Relaxed structures from a DFT study of these cases:
- Mg on In's site with added H near the interface of amorphous Al2O3 on amorphous In3GaZn2O8
- Mg on In's site near the interface of amorphous Al2O3 on amorphous In3GaZn2O8

They can include metastable forms and reference structures, such as a clean host or a free molecule. Learned potentials proposed many of the starting structures, and made any amorphous part.

A periodic cell (Al52Ga10HIn29MgO158Zn20, charge -2), relaxed in r2SCAN:
271
Lattice="11 0 0 0 11 0 0 0 26.1985" pbc="T T T"
O 7.541 9.495 0.23
O 0.344 10.08 0.182
In 8.212 3.555 0.406
O 5.521 7.181 0.589
In 2.553 3.747 0.656
Zn 3.609 0.349 0.788
Zn 6.965 0.267 0.826
O 9.232 5.221 0.963
Ga 5.719 5.294 1.028
O 5.965 3.204 1.126
In 3.449 7.486 1.104
O 1.294 7.743 1.139
In 9.392 9.112 1.096
O 3.847 5.235 1.401
In 0.109 6.015 1.445
Zn 0.022 2.413 1.646
O 9.144 2.279 1.712
O 3.267 9.683 1.746
O 3.284 2.038 1.928
Zn 1.325 9.741 1.968
O 1.012 3.996 2.258
O 5.845 0.173 2.406
O 9.456 7.507 2.428
O 0.836 0.789 2.566
O 8.859 10.546 2.562
O 6.538 5.639 2.714
Zn 8.472 5.748 2.691
In 5.34 2.166 2.804
O 3.896 7.275 3.16
Zn 4.133 5.227 3.415
Ga 2.322 1.518 3.487
Ga 10.303 0.084 3.575
Zn 8.85 2.76 3.551
O 0.572 6.524 3.63
In 4.254 9.43 3.623
O 0.261 9.448 3.665
O 7.153 1.983 3.985
O 9.436 4.543 4.006
O 6.188 8.911 4.067
In 7.241 10.717 4.149
O 4.716 3.564 4.213
Ga 10.218 7.755 4.154
O 3.465 0.312 4.329
In 0.638 4.437 4.334
Zn 2.304 7.133 4.353
O 10.059 1.562 4.599
In 6.46 6.905 4.561
O 2.647 5.293 4.794
O 1.773 2.591 4.883
O 8.574 7.178 5.051
O 2.999 8.669 5.325
Zn 1.252 9.503 5.402
O 8.878 10.226 5.537
In 6.293 2.892 5.671
O 6.854 5.015 5.675
O 6.253 0.424 5.978
O 10.893 8.132 5.951
Zn 4.239 0.439 6.122
In 8.957 5.05 6.07
In 3.175 3.915 6.166
O 0.095 4.877 6.33
O 5.301 7.045 6.31
In 9.175 1.111 6.474
Zn 1.235 1.604 6.545
O 4.48 2.337 6.61
O 8.138 3.003 6.764
In 8.895 8.484 6.876
O 1.29 10.671 6.896
Zn 0.391 6.596 7.13
Zn 5.929 5.555 7.35
In 3.932 8.163 7.284
O 10.671 1.922 7.561
O 2.117 2.93 7.727
O 9.37 6.494 7.693
O 4.287 10.215 7.769
O 4.182 4.791 7.988
O 1.825 7.77 8.011
In 6.416 10.84 8.03
O 7.303 8.916 8.149
Ga 0.953 9.502 8.246
O 8.341 0.664 8.374
In 4.002 2.686 8.704
O 10.191 9.205 8.844
O 5.926 1.805 8.898
In 7.77 2.853 8.878
O 6.799 4.916 8.998
In 0.381 3.121 9.057
Zn 8.619 5.653 9.259
O 4.811 7.628 9.373
O 9.462 3.921 9.703
O 1.801 9.719 9.903
O 3.183 1.226 9.996
In 4.722 5.47 10.002
Zn 2.079 7.598 10.006
In 3.895 10.252 9.953
In 9.249 0.108 10.15
In 6.655 8.391 10.106
O 5.983 10.407 10.269
O 10.781 1.464 10.438
O 1.801 3.833 10.395
Ga 10.051 8.08 10.38
O 8.398 7.18 10.51
Zn 1.423 0.543 10.68
O 4.619 3.415 10.685
O 0.378 6.908 10.729
Zn 5.948 1.741 10.908
O 7.946 1.733 10.881
O 3.113 6.47 11.131
Ga 2.995 2.816 11.51
O 9.793 9.53 11.57
In 9.36 2.914 11.811
In 1.43 5.347 11.909
O 5.813 5.93 11.904
O 3.756 9.509 11.981
Zn 7.878 6.296 12.222
O 2.107 1.361 12.313
H 5.765 5.044 12.306
Mg 4.447 7.496 12.28
O 6.263 8.478 12.374
O 10.886 4.015 12.517
Zn 5.545 10.309 12.615
O 5.33 1.227 12.658
O 8.105 4.46 12.704
O 2.906 4.094 12.854
O 10.055 1.395 13.333
Ga 9.936 8.941 13.327
Ga 0.883 1.425 13.629
O 8.706 7.527 13.553
In 2.519 9.373 13.623
O 0.637 8.328 13.759
O 3.544 7.519 13.984
O 0.95 5.617 14.137
Ga 5.88 2.054 14.161
O 5.723 3.906 14.165
Al 10.985 4.184 14.247
Zn 3.926 4.657 14.245
Al 7.586 4.144 14.346
In 7.02 8.395 14.427
O 1.367 10.894 14.53
O 7.686 2.359 14.554
O 6.298 10.33 14.579
O 0.946 2.829 14.806
O 9.441 9.912 14.838
Al 0.769 7.073 15.004
In 9.19 1.048 15.224
O 9.495 4.421 15.237
O 7.303 5.635 15.393
O 3.09 9.358 15.735
Al 3.666 7.612 15.802
O 5.238 1.526 15.877
O 4.061 5.723 15.887
O 10.243 7.227 15.915
O 5.638 7.631 15.908
Al 8.952 6.009 16.038
Al 6.141 0.001 16.189
Al 1.825 10.487 16.224
O 2.996 3.486 16.348
O 1.966 6.886 16.251
Al 9.757 8.933 16.305
Al 5.769 5.809 16.393
Al 1.265 2.615 16.569
O 8.092 8.352 16.586
O 7.81 0.34 16.749
O 10.408 2.017 16.749
Al 2.393 5.164 16.676
O 2.075 1.084 16.872
Al 4.531 2.814 16.933
O 0.293 9.701 16.922
O 0.648 4.321 17.037
O 5.726 4.134 17.212
Al 9.779 3.608 17.291
O 5.511 9.821 17.344
Al 6.545 8.251 17.448
O 8.877 5.184 17.619
O 8.036 2.871 17.768
O 3.897 7.724 17.859
O 6.587 6.384 17.96
Al 7.248 4.421 18.116
O 2.603 10.228 18.244
Al 7.899 1.21 18.288
Al 4.103 9.386 18.308
O 4.212 1.979 18.437
O 2.548 5.297 18.439
Al 2.54 1.099 18.702
O 1.435 2.57 18.744
Al 0.84 9.618 18.655
Al 2.704 6.963 18.914
Al 1.083 4.379 19.038
O 10.195 3.502 19.131
O 1.315 7.995 19.14
O 6.467 0.606 19.15
O 6.815 8.552 19.21
O 9.305 0.882 19.327
O 10.142 9.105 19.258
O 0.028 5.77 19.426
O 0.777 0.219 19.521
Al 10.864 1.858 19.462
Al 7.184 6.821 19.671
O 7.463 4.732 19.867
Al 9.413 5.046 19.884
Al 10.642 7.449 19.884
Al 5.066 1.548 19.96
O 8.896 6.82 20.007
O 4.522 9.377 20.117
Al 9.457 10.367 20.243
Al 6.362 10.007 20.259
O 3.317 0.905 20.41
O 3.4 6.805 20.533
O 5.9 6.41 20.846
O 1.805 4.323 20.875
O 5.886 2.844 20.959
O 7.949 10.223 21.051
O 0.415 1.925 21.221
Al 6.108 4.652 21.298
Al 4.796 7.786 21.28
Al 0.937 0.217 21.428
O 5.543 0.376 21.365
O 2.045 9.835 21.516
Al 3.767 10.492 21.468
O 9.805 4.66 21.587
Al 2.906 5.512 21.613
O 0.113 7.457 21.601
O 10.391 10.436 21.716
O 6.146 8.794 21.948
Al 1.326 3.115 22.066
O 4.327 4.592 22.179
Al 6.483 1.685 22.303
Al 1.663 8.176 22.37
Al 0.065 5.779 22.49
O 3.592 8.3 22.567
Al 7.516 9.599 22.643
O 8.142 2.313 22.677
O 7.146 4.878 22.809
O 1.847 6.318 22.775
Al 8.792 4.133 22.948
O 2.722 2.443 22.99
O 0.584 4.061 23.314
O 3.945 10.933 23.279
O 0.994 0.441 23.407
Al 10.421 10.031 23.416
O 6.971 0.098 23.535
Al 4.107 3.425 23.499
O 8.944 8.932 23.454
O 5.549 2.407 23.668
O 9.758 5.917 23.724
O 0.708 8.825 23.838
Al 2.622 0.888 23.868
O 4.949 6.442 24.041
Al 6.502 5.783 24.213
Al 4.094 7.913 24.201
Al 8.552 1.575 24.263
Al 5.371 10.81 24.341
Al 9.195 7.407 24.403
O 9.81 0.354 24.548
O 9.31 3.385 24.58
O 7.496 7.143 24.817
O 5.337 9.105 24.8
Al 0.044 3.857 24.964
O 3.973 3.402 25.281
O 2.765 8.054 25.329
Al 0.511 0.618 25.365
O 2.332 0.651 25.549
O 7.434 1.808 25.632
Al 5.648 2.587 25.578
O 6.552 4.629 25.552
Al 0.969 8.422 25.614
O 5.153 0.776 25.81
O 10.21 7.801 25.775
Al 6.505 8.238 25.824
O 0.404 2.336 25.861
O 1.002 4.961 25.95

A periodic cell (Al52Ga10HIn29MgO158Zn20, charge +2), relaxed in r2SCAN:
271
Lattice="11 0 0 0 11 0 0 0 26.1985" pbc="T T T"
O 7.521 9.483 0.249
O 0.318 10.071 0.211
In 8.24 3.526 0.392
In 2.543 3.765 0.647
O 5.541 7.158 0.64
Zn 6.924 0.249 0.819
Zn 3.583 0.366 0.777
O 9.207 5.191 1.029
Ga 5.719 5.268 1.064
In 3.465 7.468 1.109
In 9.385 9.13 1.059
O 5.96 3.21 1.175
O 1.315 7.743 1.169
O 3.84 5.231 1.439
In 0.072 6.05 1.406
Zn 0.041 2.451 1.624
O 9.175 2.256 1.722
O 3.262 9.697 1.738
O 3.284 2.063 1.932
Zn 1.326 9.722 1.951
O 1.025 4.004 2.286
O 5.843 0.15 2.446
O 9.427 7.517 2.396
O 8.829 10.553 2.546
O 0.857 0.807 2.558
Zn 8.439 5.761 2.716
In 5.31 2.156 2.822
O 6.506 5.633 2.793
O 3.928 7.293 3.185
Zn 4.08 5.217 3.429
Ga 10.304 0.125 3.471
Ga 2.319 1.557 3.475
Zn 8.847 2.767 3.525
O 0.553 6.54 3.628
O 0.214 9.464 3.622
In 4.267 9.493 3.56
O 7.14 2.019 3.977
O 9.418 4.533 4.038
Ga 10.181 7.767 4.092
In 7.249 10.729 4.119
O 6.129 8.967 4.228
O 3.566 0.419 4.28
O 4.687 3.569 4.26
In 0.628 4.472 4.327
Zn 2.298 7.156 4.298
In 6.366 6.923 4.545
O 10.057 1.54 4.588
O 2.621 5.317 4.848
O 1.75 2.597 4.896
O 8.511 7.143 4.982
O 2.887 8.789 5.214
Zn 1.119 9.547 5.368
O 8.862 10.177 5.497
In 6.312 2.945 5.661
O 6.822 5.063 5.814
O 10.814 8.123 5.903
Zn 4.359 0.499 6.029
O 6.391 0.502 6.017
In 3.17 3.855 6.134
In 8.947 5.043 6.059
O 5.043 6.998 6.189
O 0.089 4.866 6.348
In 9.157 1.036 6.402
Zn 1.105 1.645 6.521
O 4.538 2.351 6.632
O 8.123 2.974 6.769
In 8.839 8.426 6.759
O 1.093 10.714 6.865
Zn 0.372 6.606 7.054
In 3.824 8.327 7.093
Zn 5.804 5.688 7.349
O 10.526 2.05 7.559
O 2.139 2.825 7.735
O 9.298 6.47 7.663
O 4.306 10.344 7.66
O 1.751 7.817 7.882
O 7.141 8.781 7.878
O 4.217 4.686 8.022
In 6.445 10.776 8.018
Ga 0.927 9.526 8.224
O 8.441 0.438 8.36
In 4.062 2.555 8.682
In 8.081 2.52 8.819
O 6.079 1.781 8.939
O 10.207 9.215 8.887
In 0.431 3.11 9.057
O 6.496 5.889 9.225
O 4.313 7.992 9.226
Zn 8.594 5.652 9.261
O 9.385 3.925 9.688
In 6.57 8.021 9.717
Zn 2.287 7.589 9.826
O 1.855 9.742 9.835
In 3.989 10.122 9.889
In 4.567 5.343 9.992
O 3.368 1.146 10.069
In 9.412 0.017 10.162
O 6.084 10.069 10.274
O 10.896 1.438 10.363
O 1.905 3.804 10.358
Ga 10.219 8.075 10.396
O 8.586 7.225 10.457
Zn 1.546 0.532 10.643
O 0.595 6.931 10.644
O 4.689 3.379 10.689
O 8.063 1.61 10.867
Zn 6.048 1.806 10.923
O 3.227 6.415 11.143
Ga 3.074 2.773 11.548
O 9.981 9.548 11.58
In 1.448 5.316 11.815
O 6.2 7.209 11.786
In 9.284 2.925 11.883
O 3.757 9.531 12.056
Zn 8.132 6.371 12.178
O 2.14 1.331 12.33
Mg 4.279 7.606 12.258
O 10.853 4.075 12.423
O 7.948 4.527 12.526
O 5.4 1.249 12.627
Zn 5.552 10.332 12.641
O 2.925 4.102 12.837
O 6.07 8.31 12.798
O 10.054 1.398 13.288
Ga 9.974 9.054 13.36
O 8.742 7.658 13.488
Ga 0.868 1.483 13.61
In 2.434 9.572 13.621
O 0.66 8.409 13.791
H 2.773 6.674 13.897
O 0.985 5.734 14.034
O 3.391 7.419 13.975
Ga 5.926 2.08 14.157
O 5.7 3.914 14.215
Al 7.545 4.249 14.234
Al 0.005 4.284 14.155
O 7.739 2.438 14.406
Zn 3.835 4.357 14.427
O 6.298 10.294 14.544
O 1.308 10.994 14.599
O 0.948 2.924 14.735
In 7.167 8.383 14.658
O 9.443 4.57 14.924
O 9.419 9.951 14.881
Al 0.695 7.13 15.026
In 9.157 1.097 15.207
O 7.279 5.757 15.305
O 3.067 9.365 15.639
O 5.24 1.524 15.835
O 4.025 5.767 15.911
O 10.16 7.269 15.9
Al 3.636 7.639 15.946
O 5.586 7.664 15.949
Al 8.965 5.946 15.961
O 1.917 6.903 16.239
Al 6.114 10.987 16.173
O 3.032 3.517 16.26
Al 1.843 10.518 16.29
Al 5.757 5.828 16.378
Al 9.742 8.987 16.384
Al 1.221 2.648 16.508
O 7.772 0.39 16.716
O 10.385 2.073 16.669
Al 2.366 5.186 16.711
O 8.047 8.483 16.66
O 2.064 1.151 16.87
Al 4.555 2.815 16.925
O 0.302 9.711 16.939
O 0.65 4.331 17.01
O 5.75 4.142 17.162
Al 9.752 3.54 17.445
O 5.471 9.837 17.351
O 8.857 5.109 17.497
Al 6.497 8.261 17.515
O 8.022 2.841 17.84
O 3.841 7.772 17.876
O 6.593 6.389 17.952
Al 7.242 4.416 18.12
O 2.59 10.249 18.171
Al 7.877 1.172 18.316
O 4.218 2.008 18.427
Al 4.096 9.427 18.379
O 2.542 5.309 18.458
Al 2.533 1.14 18.712
Al 0.83 9.622 18.683
O 1.412 2.587 18.784
Al 2.699 6.968 18.974
Al 1.105 4.381 19.115
O 6.45 0.572 19.17
O 10.179 3.486 19.205
O 1.315 8.004 19.17
O 10.13 9.096 19.248
O 9.318 0.852 19.317
O 6.777 8.54 19.256
O 0.011 5.755 19.436
O 0.799 0.217 19.548
Al 10.871 1.842 19.54
Al 7.181 6.802 19.696
O 7.479 4.752 19.862
Al 10.64 7.442 19.91
Al 5.068 1.55 19.966
Al 9.409 5.046 19.98
O 8.897 6.819 20.022
O 4.504 9.382 20.153
Al 6.353 9.999 20.32
Al 9.447 10.345 20.262
O 3.341 0.896 20.385
O 3.409 6.795 20.566
O 1.813 4.323 20.906
O 5.902 6.403 20.877
O 5.887 2.854 20.959
O 7.949 10.218 21.084
O 0.418 1.911 21.27
Al 6.092 4.652 21.338
Al 4.801 7.779 21.324
O 5.544 0.388 21.399
Al 0.93 0.2 21.475
O 2.056 9.84 21.546
Al 3.77 10.508 21.498
O 0.122 7.439 21.623
O 9.808 4.648 21.65
Al 2.913 5.511 21.663
O 10.39 10.404 21.729
O 6.139 8.808 21.977
Al 1.34 3.105 22.099
O 4.33 4.585 22.217
Al 6.47 1.706 22.31
Al 1.67 8.169 22.399
Al 0.079 5.771 22.547
O 3.591 8.288 22.594
O 8.134 2.292 22.695
Al 7.526 9.586 22.679
O 7.147 4.86 22.835
O 1.855 6.318 22.818
O 2.731 2.416 23.006
Al 8.778 4.085 22.983
O 0.614 4.058 23.341
O 3.95 10.925 23.308
O 0.979 0.426 23.433
Al 10.417 10.007 23.436
Al 4.103 3.409 23.527
O 8.947 8.905 23.488
O 7.001 0.093 23.589
O 5.551 2.401 23.696
O 9.791 5.893 23.792
Al 2.614 0.865 23.89
O 0.71 8.814 23.866
O 4.962 6.439 24.084
Al 6.508 5.761 24.245
Al 4.098 7.907 24.223
Al 8.483 1.481 24.266
Al 9.204 7.381 24.436
Al 5.376 10.804 24.37
O 9.795 0.323 24.575
O 9.304 3.364 24.607
O 5.338 9.097 24.831
O 7.508 7.113 24.858
Al 0.031 3.86 24.969
O 3.969 3.397 25.31
Al 0.488 0.617 25.372
O 2.773 8.044 25.358
O 2.307 0.626 25.567
Al 5.651 2.6 25.606
O 6.547 4.598 25.583
Al 0.982 8.41 25.628
O 7.422 1.791 25.671
O 5.152 0.775 25.845
O 10.23 7.763 25.814
Al 6.502 8.211 25.84
O 0.42 2.342 25.868
O 0.981 4.964 25.974

A periodic cell (Al52Ga10HIn29MgO158Zn20, charge +2), relaxed in r2SCAN:
271
Lattice="11 0 0 0 11 0 0 0 26.1985" pbc="T T T"
O 0.348 10.127 0.205
In 8.287 3.51 0.32
O 7.519 9.462 0.253
In 2.526 3.766 0.61
O 5.566 7.117 0.623
Zn 6.895 0.216 0.841
Zn 3.56 0.391 0.78
O 9.242 5.184 0.998
Ga 5.722 5.229 1.06
In 3.491 7.465 1.106
In 9.393 9.171 1.078
O 5.95 3.191 1.171
O 1.347 7.783 1.188
O 3.84 5.22 1.432
In 0.087 6.091 1.401
Zn 0.029 2.503 1.583
O 9.165 2.266 1.715
O 3.271 9.714 1.73
O 3.279 2.082 1.936
Zn 1.334 9.757 1.95
O 1.033 4.017 2.287
O 9.414 7.528 2.394
O 5.822 0.146 2.47
O 0.846 0.847 2.545
O 8.81 10.582 2.549
Zn 8.443 5.757 2.67
In 5.298 2.162 2.826
O 6.516 5.615 2.785
O 3.95 7.298 3.182
Ga 10.298 0.17 3.447
Zn 4.056 5.207 3.414
Ga 2.301 1.589 3.473
Zn 8.823 2.786 3.508
O 0.55 6.563 3.622
O 0.195 9.498 3.611
In 4.271 9.517 3.553
O 7.129 2.022 3.983
O 9.409 4.547 4.02
Ga 10.171 7.783 4.084
In 7.237 10.741 4.136
O 6.125 8.973 4.235
O 3.528 0.428 4.282
O 4.673 3.572 4.268
In 0.616 4.487 4.312
Zn 2.301 7.172 4.275
In 6.35 6.922 4.518
O 10.044 1.567 4.585
O 2.611 5.333 4.84
O 1.74 2.614 4.913
O 8.499 7.154 4.978
O 2.877 8.8 5.202
Zn 1.112 9.573 5.349
O 8.837 10.202 5.514
In 6.294 2.941 5.667
O 6.813 5.062 5.804
O 10.804 8.149 5.894
Zn 4.308 0.504 6.035
O 6.336 0.513 6.017
In 8.935 5.061 6.037
In 3.156 3.875 6.131
O 5.032 7.001 6.18
O 0.077 4.883 6.329
In 9.175 1.056 6.407
Zn 1.107 1.673 6.545
O 4.505 2.358 6.639
In 8.821 8.433 6.739
O 8.115 2.978 6.765
O 1.093 10.734 6.858
Zn 0.36 6.623 7.036
In 3.805 8.321 7.082
Zn 5.814 5.703 7.337
O 10.527 2.059 7.59
O 9.294 6.481 7.652
O 4.264 10.335 7.665
O 2.124 2.87 7.771
O 7.12 8.778 7.845
O 1.74 7.825 7.881
O 4.215 4.706 8.014
In 6.423 10.781 8.004
Ga 0.929 9.539 8.211
O 8.416 0.456 8.351
In 4.06 2.592 8.686
In 8.064 2.536 8.813
O 10.208 9.245 8.883
O 6.058 1.824 8.953
In 0.428 3.118 9.102
Zn 8.594 5.667 9.249
O 6.499 5.903 9.214
O 4.278 7.946 9.246
O 9.376 3.934 9.69
In 6.57 8.04 9.696
Zn 2.298 7.583 9.835
O 1.855 9.754 9.832
In 3.976 10.138 9.885
In 4.554 5.399 9.964
In 9.391 0.024 10.146
O 3.342 1.186 10.089
O 6.065 10.099 10.155
O 10.876 1.439 10.383
O 1.896 3.842 10.432
O 8.591 7.253 10.433
Ga 10.221 8.105 10.386
O 0.596 6.952 10.626
Zn 1.513 0.502 10.68
O 4.652 3.44 10.728
O 8.037 1.609 10.865
Zn 6.03 1.81 10.931
O 3.222 6.373 11.219
Ga 3.065 2.72 11.5
O 9.997 9.57 11.58
In 1.388 5.375 11.848
O 6.205 7.262 11.764
In 9.256 2.932 11.861
O 3.748 9.554 12.056
Zn 8.126 6.412 12.152
O 2.081 1.367 12.335
Mg 4.298 7.636 12.284
O 10.867 4.012 12.398
O 7.97 4.566 12.495
O 5.302 1.332 12.632
O 6.123 8.404 12.738
Zn 5.42 10.411 12.793
O 2.949 3.982 13.026
O 10.003 1.444 13.336
Ga 9.976 9.047 13.358
O 8.732 7.669 13.479
Ga 0.817 1.387 13.64
H 2.397 3.55 13.722
O 0.65 8.317 13.736
In 2.453 9.385 13.651
O 0.932 5.641 13.991
O 3.579 7.265 14.009
Ga 5.782 2.267 14.132
O 5.67 4.119 14.099
Al 10.95 4.205 14.14
Zn 4.075 5.259 14.079
Al 7.543 4.307 14.203
O 7.624 2.496 14.39
O 6.259 10.292 14.563
O 1.318 10.89 14.555
O 1.026 2.905 14.687
In 7.146 8.376 14.652
O 9.411 4.538 14.903
O 9.434 9.964 14.868
Al 0.735 7.043 14.976
In 9.053 1.132 15.21
O 7.299 5.778 15.321
O 3.057 9.303 15.651
O 5.183 1.584 15.788
O 10.187 7.237 15.856
Al 3.66 7.579 15.898
O 4.074 5.734 16.033
Al 8.987 5.925 15.964
O 5.624 7.657 15.981
Al 6.052 0.036 16.159
O 1.929 6.835 16.207
Al 9.767 8.956 16.34
Al 1.828 10.469 16.275
O 2.956 3.485 16.375
Al 5.803 5.825 16.446
Al 1.25 2.641 16.517
O 10.378 2.078 16.607
O 7.71 0.415 16.706
Al 2.392 5.15 16.723
O 8.075 8.492 16.65
O 2.027 1.099 16.85
Al 4.515 2.85 16.923
O 0.302 9.67 16.943
O 0.596 4.306 17.026
O 5.787 4.116 17.181
O 5.464 9.857 17.349
Al 9.797 3.534 17.458
O 8.87 5.087 17.496
Al 6.527 8.286 17.512
O 8.062 2.814 17.86
O 3.845 7.755 17.872
O 6.632 6.389 17.981
Al 7.279 4.376 18.139
O 2.587 10.221 18.172
Al 7.878 1.151 18.326
O 4.221 1.961 18.401
Al 4.097 9.404 18.373
O 2.517 5.298 18.472
Al 2.529 1.102 18.691
Al 0.829 9.592 18.689
O 1.405 2.553 18.772
Al 2.708 6.955 18.967
Al 1.098 4.357 19.122
O 6.462 0.552 19.196
O 10.185 3.464 19.241
O 1.317 7.976 19.18
O 9.325 0.82 19.316
O 6.805 8.549 19.254
O 10.14 9.069 19.279
Al 10.877 1.814 19.549
O 0.007 5.725 19.488
O 0.801 0.189 19.557
Al 7.2 6.809 19.699
Al 5.054 1.516 19.943
O 7.499 4.712 19.883
Al 10.652 7.421 19.939
Al 9.412 5.027 20.037
O 8.903 6.801 20.062
O 4.518 9.36 20.154
Al 6.365 9.981 20.336
Al 9.455 10.322 20.279
O 3.347 0.859 20.374
O 3.434 6.775 20.553
O 5.873 2.832 20.931
O 1.836 4.289 20.893
O 5.921 6.388 20.869
O 7.959 10.203 21.11
O 0.424 1.893 21.277
Al 6.091 4.637 21.315
Al 4.812 7.757 21.315
O 5.537 0.358 21.417
Al 0.935 0.181 21.479
Al 3.77 10.473 21.507
Al 2.934 5.485 21.637
O 0.139 7.417 21.649
O 2.058 9.821 21.558
O 9.77 4.655 21.734
O 10.398 10.389 21.747
O 6.16 8.772 21.97
Al 1.371 3.079 22.095
O 4.349 4.561 22.199
Al 6.418 1.699 22.269
Al 1.692 8.15 22.41
Al 0.138 5.756 22.58
O 3.619 8.287 22.59
O 8.11 2.16 22.683
Al 7.555 9.513 22.686
O 7.148 4.786 22.819
O 1.916 6.312 22.803
Al 8.708 3.887 22.919
O 2.767 2.381 22.977
O 0.686 4.058 23.325
O 3.945 10.893 23.331
O 0.981 0.418 23.448
Al 4.114 3.394 23.517
O 8.988 8.862 23.496
Al 10.453 9.987 23.452
O 7.018 10.998 23.644
O 5.558 2.369 23.688
Al 2.619 0.861 23.897
O 0.744 8.802 23.881
O 10.084 5.932 23.986
O 5.008 6.414 24.057
Al 8.353 1.258 24.243
Al 6.546 5.718 24.233
Al 4.117 7.866 24.215
Al 5.366 10.751 24.391
Al 9.283 7.367 24.485
O 9.786 0.291 24.578
O 9.275 3.455 24.561
O 7.567 7.063 24.845
O 5.36 9.046 24.831
Al 10.97 4.06 24.918
O 3.982 3.393 25.296
Al 0.468 0.7 25.364
O 2.801 8.033 25.359
O 2.292 0.735 25.581
Al 5.654 2.584 25.609
O 6.556 4.559 25.573
Al 1.013 8.442 25.648
O 7.418 1.756 25.668
O 5.147 0.749 25.848
O 0.362 2.446 25.825
Al 6.539 8.163 25.826
O 10.251 7.825 25.877
O 1.023 5.03 25.982
